Relaxed structures: Pnma LaScO3(001) on I-42d CuInS2(110)

2 cells of LaScO3(001) on 2 of CuInS2(110), with [010] along [1-10]; the film is strained by −3.8% and −4.1% in the plane and +3.0% along its normal. The learned potential PET-MAD placed the film on the substrate, for up to three pairs of terminations. DFT then relaxed up to 6 Å on each side of the interface, with the rest of the substrate held and the rest of the film rigid, and the same atoms of each slab alone.

The interface (24 Cu, 24 In, 28 La, 84 O, 48 S and 28 Sc atoms), relaxed in r2SCAN+rVV10:
236
Lattice="4.4591 6.3681 0 -9.0945 6.3681 0 0 0 56" pbc="T T F"
S 1.046 3.769 6.798
S -1.272 10.137 6.798
S -1.075 0.843 6.922
S -3.393 7.211 6.922
In -5.427 5.997 7.53
In 1.35 5.997 7.53
Cu -0.854 2.984 7.598
Cu -3.172 9.352 7.598
Cu -4.719 3.312 8.78
Cu 2.058 3.312 8.78
S -2.435 3.916 8.867
In -9.027 6.399 8.947
In -2.251 6.399 8.947
S -4.753 10.284 8.867
S -6.765 7.344 9.087
S 0.012 7.344 9.087
S -5.639 4.064 10.773
S 1.138 4.064 10.773
In -1.183 3.179 10.882
Cu -5.688 6.367 10.882
Cu 1.089 6.367 10.882
In -3.501 9.547 10.882
S -3.504 7.072 11.007
S 3.273 7.072 11.007
S -6.908 7.072 12.719
S -0.131 7.072 12.719
Cu 0 0 12.831
In -4.547 3.184 12.831
In 2.229 3.184 12.831
Cu -2.318 6.368 12.831
S -2.231 4.072 12.944
S -4.549 10.441 12.944
S -1.072 0.888 14.662
S -3.39 7.256 14.662
Cu -1.159 3.184 14.775
In -5.706 6.368 14.775
In 1.071 6.368 14.775
Cu -3.477 9.552 14.775
S 1.028 3.888 14.888
S -1.29 10.256 14.888
S -2.36 3.888 16.606
S -4.678 10.256 16.606
In 0 0 16.718
Cu -4.547 3.184 16.718
Cu 2.23 3.184 16.718
In -2.318 6.368 16.718
S -6.778 7.256 16.831
S -0.001 7.257 16.831
S -5.619 4.072 18.549
S 1.157 4.073 18.549
In -1.159 3.184 18.662
Cu -5.706 6.368 18.662
Cu 1.071 6.368 18.662
In -3.477 9.552 18.662
S -3.519 7.072 18.775
S 3.257 7.072 18.775
S -6.908 7.072 20.493
S -0.131 7.072 20.493
Cu 0 0 20.605
In -4.547 3.184 20.605
In 2.23 3.184 20.605
Cu -2.318 6.368 20.605
S -2.231 4.072 20.718
S -4.549 10.441 20.718
S -1.072 0.888 22.436
S -3.39 7.256 22.436
Cu -1.159 3.184 22.549
In -5.706 6.368 22.549
In 1.071 6.368 22.549
Cu -3.477 9.552 22.549
S 1.028 3.888 22.662
S -1.29 10.256 22.662
S -4.724 10.247 24.332
S -2.379 3.871 24.351
Cu 2.178 3.221 24.538
In -2.32 6.346 24.501
In -9.069 6.351 24.469
Cu -0.074 9.491 24.461
S -0.001 7.225 24.622
S -6.774 7.296 24.602
S -5.626 4.11 26.209
S 1.054 4.125 26.348
In -3.431 9.546 26.325
In -1.216 3.111 26.402
Cu -5.67 6.387 26.401
S 3.22 7.017 26.512
Cu 0.987 6.413 26.555
S -3.483 7.077 26.592
Cu -4.323 12.476 27.808
Cu -1.946 6.329 28.086
In 1.958 2.921 28.279
S -4.698 10.321 28.277
S -2.332 4.07 28.356
S -6.786 6.882 28.358
S 0.059 7.354 28.399
In -4.892 3.484 28.48
O 0.091 2.562 29.688
O -4.78 5.211 29.783
O -2.099 9.188 29.753
O 2.159 5.768 29.99
La 0.036 4.893 30.301
La -4.324 7.862 30.269
O -6.451 9.348 30.307
O -2.302 6.441 30.422
La -1.984 1.558 30.642
La -6.802 4.834 30.894
Sc -1.008 7.905 30.949
Sc -3.215 4.728 30.986
Sc -7.729 7.948 30.974
Sc -5.613 11.047 30.964
O -3.956 2.857 31.214
O -8.787 6.239 31.226
O -1.478 4.027 31.923
O -6.014 7.122 31.875
O -4.208 9.7 31.864
O 0.157 6.515 32.019
O 0.774 2.237 32.719
O -3.817 5.361 32.74
O -1.823 8.261 32.714
O 2.715 4.965 32.76
O -1.881 1.4 33.06
O -6.503 4.641 33.193
Sc -0.849 3.064 33.686
Sc -5.385 6.241 33.721
Sc 1.372 6.225 33.683
Sc -3.179 9.412 33.711
La -4.383 3.143 33.802
La -1.824 6.131 33.757
La -8.968 6.356 33.827
La -6.38 9.287 33.819
O 0.16 4.713 34.323
O -4.37 7.889 34.305
O -2.378 3.654 34.987
O -6.923 6.87 34.992
O 0.289 7.464 34.993
O -4.288 10.639 34.991
O -0.148 2.053 35.433
O -4.695 5.237 35.433
O 2.547 5.915 35.439
O -2.001 9.099 35.439
O -2.159 6.343 36.071
O -6.706 9.527 36.071
La -2.126 1.573 36.638
La -6.674 4.757 36.638
La 0.407 4.548 36.707
Sc -3.135 4.652 36.669
La -4.14 7.732 36.707
Sc -7.682 7.837 36.669
Sc -0.904 7.837 36.669
Sc -5.451 11.021 36.669
O -4.112 2.962 37.267
O -8.659 6.146 37.267
O -1.575 4.068 37.91
O 0.185 6.575 37.905
O -6.123 7.252 37.91
O -4.362 9.759 37.905
O 0.696 2.475 38.349
O -3.851 5.659 38.349
O 2.457 4.985 38.351
O -2.09 8.169 38.351
O -1.841 1.372 38.992
O -6.388 4.556 38.992
Sc -0.862 3.061 39.591
La -4.4 3.168 39.622
La -1.869 6.142 39.556
Sc -5.409 6.245 39.591
Sc 1.368 6.245 39.59
La -8.948 6.352 39.622
La -6.417 9.326 39.556
Sc -3.179 9.429 39.59
O 0.114 4.751 40.188
O -4.433 7.935 40.188
O -2.421 3.651 40.825
O -6.969 6.835 40.825
O 0.273 7.508 40.819
O -4.275 10.692 40.819
O -0.148 2.053 41.274
O -4.695 5.237 41.274
O 2.547 5.915 41.279
O -2.001 9.099 41.279
O -2.159 6.343 41.911
O -6.706 9.527 41.911
La -2.126 1.573 42.478
La 0.407 4.548 42.548
Sc -3.135 4.652 42.509
La -6.674 4.757 42.478
La -4.14 7.732 42.548
Sc -7.682 7.837 42.509
Sc -0.904 7.837 42.509
Sc -5.451 11.021 42.509
O -4.112 2.962 43.107
O -8.659 6.146 43.107
O 0.185 6.575 43.745
O -4.362 9.759 43.745
O -1.575 4.068 43.75
O -6.123 7.252 43.75
O 0.72 2.503 44.167
O 2.436 4.948 44.171
O -3.828 5.687 44.167
O -2.112 8.132 44.171
O -1.826 1.365 44.829
O -6.373 4.549 44.829
Sc -0.838 3.047 45.418
La -4.382 3.156 45.435
Sc -5.385 6.231 45.418
La -1.899 6.161 45.446
Sc 1.389 6.23 45.417
La -8.929 6.34 45.435
La -6.447 9.345 45.446
Sc -3.158 9.414 45.417
O 0.052 4.795 46.013
O -4.496 7.979 46.013
O -2.408 3.642 46.629
O -6.955 6.826 46.629
O 0.272 7.495 46.616
O -4.276 10.679 46.616
O 0.037 2.082 47.019
O -4.51 5.266 47.019
O 2.59 5.748 47.027
O -1.958 8.932 47.027
O -2.149 6.34 48.245
O -6.696 9.524 48.245
Sc -3.008 4.459 48.338
La 0.368 4.582 48.334
Sc -7.556 7.643 48.338
La -4.179 7.766 48.334
Sc -0.678 7.793 48.336
Sc -5.225 10.977 48.336
La -1.876 1.406 48.411
La -6.424 4.59 48.411
O 0.017 0.079 48.987
O -4.531 3.263 48.987
O 0.711 6.634 49.249
O -3.836 9.818 49.249
O -1.443 3.552 49.251
O -5.99 6.736 49.251

The strained slab of Pnma LaScO3(001) alone (28 La, 84 O and 28 Sc atoms), relaxed in r2SCAN+rVV10:
140
Lattice="4.4591 6.3681 0 -9.0945 6.3681 0 0 0 33.6" pbc="T T F"
O -0.292 2.58 7.132
O -4.84 5.764 7.132
O 2.001 5.854 7.133
O -2.547 9.038 7.133
O -1.748 6.039 7.413
O -6.295 9.223 7.413
La -2.112 1.548 8.05
La -6.659 4.732 8.05
La 0.148 4.711 8.009
Sc -3.276 4.845 8.018
La -4.4 7.896 8.009
Sc -1.147 7.883 8.018
Sc -7.823 8.029 8.018
Sc -5.695 11.067 8.018
O -4.162 2.985 8.126
O -8.709 6.168 8.126
O -1.819 4.003 9.37
O 0.142 6.8 9.368
O -6.366 7.187 9.37
O -4.406 9.984 9.368
O 0.663 2.484 9.733
O 2.421 4.991 9.735
O -3.884 5.668 9.733
O -2.126 8.175 9.735
O -1.782 1.318 10.37
O -6.329 4.502 10.37
La -4.355 3.123 10.893
La -1.911 6.155 10.949
La -8.902 6.307 10.893
La -6.458 9.339 10.949
Sc -0.891 3.059 10.972
Sc -5.439 6.243 10.972
Sc 1.346 6.255 10.972
Sc -3.202 9.438 10.972
O 0.103 4.743 11.534
O -4.444 7.927 11.534
O -2.456 3.624 12.212
O -7.003 6.808 12.212
O 0.277 7.535 12.207
O -4.27 10.719 12.207
O -0.164 2.05 12.644
O -4.711 5.234 12.644
O 2.531 5.912 12.65
O -2.016 9.096 12.65
O -2.174 6.34 13.281
O -6.722 9.524 13.281
La -2.142 1.571 13.849
La -6.689 4.755 13.849
La 0.391 4.545 13.918
Sc -3.15 4.65 13.88
La -4.156 7.729 13.918
Sc -7.698 7.834 13.88
Sc -0.92 7.834 13.879
Sc -5.467 11.018 13.879
O -4.128 2.959 14.477
O -8.675 6.144 14.477
O -1.591 4.066 15.121
O 0.17 6.572 15.116
O -6.138 7.25 15.121
O -4.377 9.756 15.116
O 0.68 2.472 15.559
O 2.442 4.982 15.561
O -3.867 5.657 15.559
O -2.106 8.166 15.561
O -1.856 1.369 16.202
O -6.404 4.553 16.202
Sc -0.878 3.058 16.801
La -4.416 3.165 16.833
La -1.885 6.139 16.766
Sc -5.425 6.242 16.801
Sc 1.353 6.242 16.801
La -8.963 6.349 16.833
La -6.432 9.323 16.766
Sc -3.194 9.426 16.801
O 0.099 4.748 17.399
O -4.449 7.932 17.399
O -2.437 3.648 18.035
O -6.984 6.832 18.035
O 0.257 7.505 18.029
O -4.29 10.689 18.029
O -0.164 2.05 18.484
O -4.711 5.234 18.484
O 2.531 5.912 18.49
O -2.016 9.096 18.49
O -2.174 6.34 19.121
O -6.722 9.524 19.121
La -2.142 1.571 19.689
Sc -3.15 4.65 19.72
La -6.689 4.755 19.689
Sc -7.698 7.834 19.72
Sc -0.92 7.834 19.719
Sc -5.467 11.018 19.719
La 0.391 4.545 19.758
La -4.156 7.729 19.758
O -4.128 2.959 20.317
O -8.675 6.144 20.317
O -1.591 4.066 20.961
O 0.17 6.572 20.956
O -6.138 7.25 20.961
O -4.377 9.756 20.956
O 0.704 2.5 21.377
O 2.42 4.946 21.382
O -3.843 5.684 21.377
O -2.127 8.13 21.382
O -1.842 1.362 22.039
O -6.389 4.546 22.039
Sc -0.854 3.044 22.628
La -4.397 3.153 22.646
Sc -5.401 6.228 22.628
Sc 1.374 6.227 22.628
La -8.945 6.338 22.646
Sc -3.174 9.412 22.628
La -1.915 6.158 22.656
La -6.462 9.342 22.656
O 0.036 4.792 23.223
O -4.511 7.976 23.223
O -2.423 3.64 23.84
O -6.971 6.824 23.84
O 0.256 7.493 23.827
O -4.291 10.677 23.827
O 0.022 2.079 24.229
O -4.526 5.263 24.229
O 2.574 5.745 24.237
O -1.973 8.929 24.237
Sc -3.024 4.456 25.548
La 0.352 4.579 25.545
O -2.164 6.337 25.455
Sc -7.571 7.64 25.548
La -4.195 7.763 25.545
Sc -0.693 7.79 25.547
O -6.711 9.521 25.455
Sc -5.241 10.974 25.547
La -1.892 1.403 25.622
La -6.439 4.588 25.622
O 0.001 0.077 26.198
O -4.546 3.261 26.198
O -1.458 3.549 26.461
O 0.695 6.631 26.459
O -6.005 6.733 26.461
O -3.852 9.815 26.459

The interface (24 Cu, 24 In, 28 La, 84 O, 48 S and 28 Sc atoms), relaxed in r2SCAN+rVV10:
236
Lattice="4.4591 6.3681 0 -9.0945 6.3681 0 0 0 56" pbc="T T F"
S 1.046 3.769 6.635
S -1.272 10.137 6.635
S -1.075 0.843 6.758
S -3.393 7.211 6.758
Cu -0.854 2.984 7.435
In -5.427 5.997 7.367
In 1.35 5.997 7.367
Cu -3.172 9.352 7.435
Cu -4.719 3.312 8.617
Cu 2.058 3.312 8.617
S -2.435 3.916 8.704
S -4.753 10.284 8.704
In -9.027 6.399 8.784
In -2.251 6.399 8.784
S -6.765 7.344 8.924
S 0.012 7.344 8.924
S -5.639 4.064 10.609
S 1.138 4.064 10.609
In -1.183 3.179 10.718
Cu -5.688 6.367 10.718
Cu 1.089 6.367 10.718
In -3.501 9.547 10.718
S -3.504 7.072 10.843
S 3.273 7.072 10.843
S -6.908 7.072 12.555
S -0.131 7.072 12.555
Cu 0 0 12.668
In -4.547 3.184 12.668
In 2.229 3.184 12.668
Cu -2.318 6.368 12.668
S -2.231 4.072 12.781
S -4.549 10.441 12.781
S -1.072 0.888 14.499
S -3.39 7.256 14.499
Cu -1.159 3.184 14.611
In -5.706 6.368 14.611
In 1.071 6.368 14.611
Cu -3.477 9.552 14.611
S 1.028 3.888 14.724
S -1.29 10.256 14.724
S -2.36 3.888 16.442
S -4.678 10.256 16.442
In 0 0 16.555
Cu -4.547 3.184 16.555
Cu 2.23 3.184 16.555
In -2.318 6.368 16.555
S -6.778 7.256 16.668
S -0.001 7.257 16.668
S -5.619 4.072 18.386
S 1.157 4.073 18.386
In -1.159 3.184 18.498
Cu -5.706 6.368 18.498
Cu 1.071 6.368 18.498
In -3.477 9.552 18.498
S -3.519 7.072 18.611
S 3.257 7.072 18.611
S -6.908 7.072 20.329
S -0.131 7.072 20.329
Cu 0 0 20.442
In -4.547 3.184 20.442
In 2.23 3.184 20.442
Cu -2.318 6.368 20.442
S -2.231 4.072 20.555
S -4.549 10.441 20.555
S -1.072 0.888 22.273
S -3.39 7.256 22.273
Cu -1.159 3.184 22.386
In -5.706 6.368 22.386
In 1.071 6.368 22.386
Cu -3.477 9.552 22.386
S 1.028 3.888 22.498
S -1.29 10.256 22.498
S -4.721 10.302 24.161
In -0.002 0.057 24.344
S -2.328 3.857 24.25
In -2.341 6.321 24.33
Cu -6.841 9.424 24.257
Cu -4.545 3.288 24.373
S -0.061 7.334 24.393
S -6.733 7.171 24.508
S 1.12 4.118 25.935
Cu 1.083 6.401 26.097
In -3.386 9.514 26.071
S -5.579 4.051 26.284
In -1.182 3.315 26.439
S -3.563 7.092 26.369
S 3.212 7.169 26.383
Cu -5.8 6.363 26.531
Cu -8.731 6.226 27.614
In 2.377 3.488 27.915
In 0.048 8.946 27.992
S -2.648 4.365 28.129
Cu -2.124 6.781 28.071
S 0.156 6.498 28.23
S -6.994 7.446 28.202
S -4.314 10.418 28.166
O 2.18 4.409 29.799
O -2.413 7.784 29.842
O -1.186 2.452 29.941
O -5.752 5.507 30.01
O 0.118 8.797 30.176
Sc -2.765 3.494 30.828
Sc -7.271 6.675 30.775
La 2.795 6.791 30.777
Sc -0.753 6.938 30.787
O -4.377 11.823 30.791
La -4.069 6.705 30.95
Sc -5.288 10.05 30.916
La -1.825 9.962 31.017
La 0.402 3.634 31.064
O -1.737 5.202 31.247
O -6.019 8.207 31.222
O 0.824 6.266 31.987
O -3.789 9.46 32.222
O 0.507 1.354 32.27
O -2.146 2.406 32.386
O -4.184 4.171 32.366
O -6.68 5.77 32.529
O 2.888 4.301 32.601
O -1.453 7.756 32.552
O 0.155 3.864 33.343
O -4.046 6.791 33.29
La -6.428 8.365 33.713
La -4.146 11.523 33.739
Sc -0.682 2.077 33.822
Sc 1.534 5.245 33.824
La -1.916 5.289 33.794
Sc -2.994 8.42 33.846
La 0.467 8.371 33.792
Sc -5.233 5.237 33.861
O 2.779 6.754 34.297
O -1.903 10.028 34.387
O 0.035 5.979 35.016
O -4.548 9.061 35.027
O -1.793 3.266 35.105
O -6.236 6.506 35.16
O 0.52 1.732 35.493
O 2.271 4.248 35.499
O -4.028 4.917 35.493
O -2.276 7.432 35.499
O 0.26 8.523 36.13
O -4.287 11.707 36.13
Sc -2.945 3.65 36.729
La 0.294 3.756 36.698
Sc -7.492 6.834 36.729
Sc -0.715 6.833 36.728
La -4.253 6.94 36.698
Sc -5.262 10.017 36.728
La 2.824 6.726 36.767
La -1.723 9.91 36.767
O -1.69 5.146 37.326
O -6.238 8.33 37.326
O -1.862 2.385 37.97
O -6.409 5.568 37.97
O 0.843 6.241 37.965
O -3.704 9.425 37.965
O 0.412 0.795 38.408
O -4.136 3.979 38.408
O 3.115 4.649 38.41
O -1.433 7.834 38.41
O 0.581 3.556 39.051
O -3.967 6.74 39.051
Sc 1.558 5.242 39.65
La 0.547 8.32 39.616
Sc -2.989 8.426 39.65
La -4 11.504 39.616
Sc -0.671 2.059 39.651
Sc -5.219 5.243 39.651
La -1.983 5.347 39.682
La -6.53 8.531 39.682
O 2.533 6.931 40.248
O -2.014 10.115 40.248
O -1.759 3.322 40.884
O -0.003 5.84 40.879
O -6.307 6.506 40.884
O -4.551 9.024 40.879
O 0.52 1.732 41.333
O 2.271 4.248 41.339
O -4.028 4.917 41.333
O -2.276 7.432 41.339
O 0.26 8.523 41.971
O -4.287 11.707 41.971
La 0.294 3.756 42.538
La -4.253 6.94 42.538
Sc -2.945 3.65 42.569
La 2.824 6.726 42.607
Sc -7.492 6.834 42.569
Sc -0.715 6.833 42.569
La -1.723 9.91 42.607
Sc -5.262 10.017 42.569
O -1.69 5.146 43.167
O -6.238 8.33 43.167
O -1.862 2.385 43.81
O -6.409 5.568 43.81
O 0.843 6.241 43.805
O -3.704 9.425 43.805
O 0.38 0.764 44.192
O -4.168 3.948 44.192
O 3.142 4.626 44.273
O -1.405 7.81 44.273
O 0.548 3.59 44.87
O -3.999 6.774 44.87
Sc -0.65 2.061 45.461
Sc -5.197 5.245 45.461
Sc 1.585 5.211 45.485
La -1.914 5.292 45.506
La 0.543 8.329 45.487
Sc -2.963 8.395 45.485
La -6.461 8.476 45.506
La -4.004 11.513 45.487
O 2.561 6.918 46.013
O -1.987 10.102 46.013
O 0.022 5.956 46.641
O -4.526 9.14 46.641
O 0.754 1.654 46.866
O -1.659 3.193 46.909
O -3.793 4.838 46.866
O -6.206 6.376 46.909
O 2.328 4.28 47.232
O -2.22 7.464 47.232
O 0.366 8.45 48.154
O -4.181 11.634 48.154
La 2.667 6.762 48.348
La -1.881 9.946 48.348
Sc -3.112 3.853 48.415
Sc -0.627 6.675 48.392
Sc -7.659 7.037 48.415
Sc -5.174 9.859 48.392
La 0.304 3.671 48.487
La -4.244 6.855 48.487
O -1.699 5.099 49.009
O -6.247 8.283 49.009
O -0.141 1.572 49.397
O -4.688 4.756 49.397
O 0.961 5.784 49.35
O -3.586 8.968 49.35

The strained slab of Pnma LaScO3(001) alone (28 La, 84 O and 28 Sc atoms), relaxed in r2SCAN+rVV10:
140
Lattice="4.4591 6.3681 0 -9.0945 6.3681 0 0 0 33.6" pbc="T T F"
O -1.22 2.56 7.053
O 2.142 4.724 7.085
O -5.767 5.744 7.053
O -2.405 7.909 7.085
O 0.267 8.58 7.436
O -4.281 11.765 7.436
Sc -2.79 3.468 8.003
Sc -7.337 6.652 8.003
La 2.786 6.829 7.982
Sc -0.818 7.016 8.021
La -1.761 10.013 7.982
Sc -5.365 10.2 8.021
La 0.446 3.725 8.105
La -4.102 6.909 8.104
O -1.83 5.252 8.282
O -6.378 8.436 8.283
O 0.753 6.228 9.225
O -3.795 9.411 9.224
O 0.307 0.982 9.506
O -4.24 4.165 9.506
O -2.111 2.524 9.592
O -6.658 5.708 9.591
O 3.067 4.563 9.771
O -1.481 7.747 9.771
O 0.518 3.608 10.44
O -4.029 6.792 10.44
La -1.976 5.336 10.919
La 0.452 8.399 10.939
La -6.523 8.521 10.919
La -4.095 11.584 10.94
Sc -0.707 2.08 10.987
Sc -5.254 5.264 10.987
Sc 1.52 5.29 10.965
Sc -3.027 8.474 10.965
O 2.588 6.895 11.558
O -1.96 10.079 11.557
O -0.041 5.9 12.159
O -4.589 9.084 12.159
O -1.747 3.37 12.251
O -6.294 6.554 12.25
O 0.503 1.756 12.643
O 2.254 4.271 12.648
O -4.045 4.94 12.643
O -2.293 7.455 12.648
O 0.243 8.546 13.28
O -4.305 11.73 13.28
La 0.277 3.779 13.847
La -4.271 6.963 13.847
Sc -2.962 3.673 13.878
La 2.807 6.749 13.916
Sc -7.509 6.857 13.878
Sc -0.732 6.856 13.878
La -1.74 9.933 13.916
Sc -5.279 10.04 13.878
O -1.708 5.17 14.476
O -6.255 8.354 14.476
O -1.879 2.408 15.119
O -6.427 5.592 15.119
O 0.826 6.264 15.114
O -3.721 9.448 15.114
O 0.395 0.818 15.558
O -4.153 4.003 15.558
O 3.098 4.673 15.56
O -1.45 7.857 15.56
O 0.564 3.579 16.201
O -3.984 6.763 16.201
Sc -0.689 2.082 16.8
Sc -5.236 5.266 16.8
Sc 1.541 5.265 16.799
La -2 5.37 16.831
La 0.53 8.343 16.765
Sc -3.006 8.449 16.799
La -6.547 8.554 16.831
La -4.017 11.527 16.765
O 2.516 6.955 17.398
O -2.031 10.139 17.398
O -1.777 3.346 18.034
O -0.02 5.863 18.028
O -6.324 6.53 18.034
O -4.568 9.047 18.028
O 0.503 1.756 18.483
O 2.254 4.271 18.489
O -4.045 4.94 18.483
O -2.293 7.455 18.489
O 0.243 8.546 19.12
O -4.305 11.73 19.12
Sc -2.962 3.673 19.718
La 0.277 3.779 19.688
Sc -7.509 6.857 19.718
Sc -0.732 6.856 19.718
La -4.271 6.963 19.688
Sc -5.279 10.04 19.718
La 2.807 6.749 19.757
La -1.74 9.933 19.757
O -1.708 5.17 20.316
O -6.255 8.354 20.316
O -1.879 2.408 20.96
O -6.427 5.592 20.96
O 0.826 6.264 20.955
O -3.721 9.448 20.955
O 0.362 0.787 21.341
O -4.185 3.971 21.341
O 3.125 4.649 21.422
O -1.422 7.833 21.422
O 0.531 3.613 22.019
O -4.016 6.797 22.019
Sc -0.667 2.084 22.611
Sc 1.568 5.234 22.634
Sc -5.214 5.268 22.611
Sc -2.98 8.418 22.634
La 0.526 8.353 22.636
La -4.021 11.537 22.636
La -1.931 5.315 22.655
La -6.478 8.499 22.655
O 2.544 6.941 23.162
O -2.004 10.125 23.162
O 0.004 5.98 23.79
O -4.543 9.164 23.79
O 0.737 1.678 24.015
O -3.81 4.862 24.015
O -1.676 3.216 24.059
O -6.223 6.4 24.059
O 2.311 4.303 24.382
O -2.237 7.487 24.382
O 0.349 8.474 25.303
O -4.198 11.658 25.303
Sc -0.644 6.698 25.541
La 2.65 6.785 25.498
Sc -5.191 9.882 25.541
La -1.898 9.97 25.498
La 0.287 3.694 25.636
Sc -3.129 3.877 25.564
La -4.261 6.878 25.636
Sc -7.676 7.061 25.564
O -1.716 5.123 26.158
O -6.264 8.307 26.158
O -0.158 1.595 26.547
O -4.706 4.779 26.547
O 0.944 5.807 26.5
O -3.603 8.991 26.5
